Relaxed structures: BaSr2RhO5

In BaSr2RhO5, one Rh atom in 4 was replaced by In or Bi. All runs used one cell of 36 atoms, in which the atoms and the lattice relaxed.

BaSr2RhO5 (Immm), spin-polarized, relaxed in PBEsol (doubtful):
{"group": "Immm", "cell": {"a": 3.793, "b": 5.937, "c": 11.748}, "sites": [["Ba", "2a", 0, 0, 0], ["O", "2d", 0, 0.5, 0], ["O", "8l", 0, 0.2367, 0.3727], ["Rh", "2c", 0, 0, 0.5], ["Sr", "4j", 0, 0.5, 0.2134]]}

In substituting for Rh in BaSr2RhO5 (Immm), 1 in 4, spin-polarized, relaxed in r2SCAN:
{"group": "Fmmm", "cell": {"a": 7.821, "b": 12.015, "c": 23.703}, "sites": [["Ba", "8e", 0.25, 0.25, 0], ["Ba", "8i", 0, 0, 0.2494], ["In", "4a", 0, 0, 0], ["O", "8c", 0, 0.25, 0.25], ["O", "8g", 0.2363, 0, 0.5], ["O", "16m", 0, 0.1153, 0.4368], ["O", "16m", 0, 0.1228, 0.0672], ["O", "32p", 0.2496, 0.1323, 0.1873], ["Rh", "4b", 0, 0, 0.5], ["Rh", "8f", 0.25, 0.25, 0.25], ["Sr", "16m", 0, 0.2476, 0.3555], ["Sr", "16n", 0.2477, 0, 0.1075]]}

In substituting for Rh in BaSr2RhO5 (Immm), 1 in 4, spin-polarized, relaxed in PBEsol:
{"group": "Fmmm", "cell": {"a": 7.79, "b": 11.88, "c": 23.519}, "sites": [["Ba", "8e", 0.25, 0.25, 0], ["Ba", "8i", 0, 0, 0.2492], ["In", "4a", 0, 0, 0], ["O", "8c", 0, 0.25, 0.25], ["O", "8g", 0.2377, 0, 0.5], ["O", "16m", 0, 0.1159, 0.4366], ["O", "16m", 0, 0.1237, 0.0679], ["O", "32p", 0.2494, 0.1319, 0.1876], ["Rh", "4b", 0, 0, 0.5], ["Rh", "8f", 0.25, 0.25, 0.25], ["Sr", "16m", 0, 0.2469, 0.3554], ["Sr", "16n", 0.2479, 0, 0.1071]]}

Bi substituting for Rh in BaSr2RhO5 (Immm), 1 in 4, spin-polarized, relaxed in r2SCAN:
{"group": "Fmmm", "cell": {"a": 7.901, "b": 12.019, "c": 23.63}, "sites": [["Ba", "8e", 0.25, 0.25, 0], ["Ba", "8i", 0, 0, 0.2482], ["Bi", "4a", 0, 0, 0], ["O", "8c", 0, 0.25, 0.25], ["O", "8g", 0.2453, 0, 0.5], ["O", "16m", 0, 0.119, 0.4358], ["O", "16m", 0, 0.1201, 0.0643], ["O", "32p", 0.2493, 0.1322, 0.3139], ["Rh", "4b", 0, 0, 0.5], ["Rh", "8f", 0.25, 0.25, 0.25], ["Sr", "16m", 0, 0.2495, 0.3542], ["Sr", "16n", 0.2367, 0, 0.3917]]}

Bi substituting for Rh in BaSr2RhO5 (Immm), 1 in 4, spin-polarized, relaxed in PBEsol:
{"group": "Fmmm", "cell": {"a": 7.873, "b": 11.882, "c": 23.453}, "sites": [["Ba", "8e", 0.25, 0.25, 0], ["Ba", "8i", 0, 0, 0.2481], ["Bi", "4a", 0, 0, 0], ["O", "8c", 0, 0.25, 0.25], ["O", "8g", 0.2448, 0, 0.5], ["O", "16m", 0, 0.1189, 0.4358], ["O", "16m", 0, 0.1216, 0.0649], ["O", "32p", 0.2494, 0.1318, 0.3137], ["Rh", "4b", 0, 0, 0.5], ["Rh", "8f", 0.25, 0.25, 0.25], ["Sr", "16m", 0, 0.2489, 0.354], ["Sr", "16n", 0.2371, 0, 0.3917]]}
